Relaxed structures from a DFT study of the gas-phase protolysis MoCp(CO)2(NO) + CH3OH → Mo(CH3O)(CO)2(NO) + CpH

They can include metastable forms and fragments. Learned potentials proposed many of the starting structures.

The products' complex (8 C, 9 H, 1 Mo, 1 N and 4 O atoms, singlet), relaxed in ωB97X-D3(BJ):
23
pbc="F F F"
Mo -0.937 0.22 0.117
C 1.238 -0.979 0.024
H 0.801 -1.901 -0.362
C 1.444 0.16 -0.717
H 1.165 0.289 -1.765
C 2.313 1.078 0.05
H 2.604 2.075 -0.287
C 2.647 0.493 1.216
H 3.252 0.937 2.009
C 2.037 -0.879 1.301
H 1.451 -1.031 2.223
C -0.686 2.148 -0.2
O -0.532 3.27 -0.384
C -2.89 0.58 0.472
O -3.972 0.827 0.74
N -0.617 0.581 1.839
O -0.43 0.722 2.987
C -2.377 -1.394 -2.13
H -2.318 -0.986 -3.156
H -2.425 -2.496 -2.211
H -3.33 -1.048 -1.684
O -1.26 -1.007 -1.38
H 2.821 -1.66 1.3
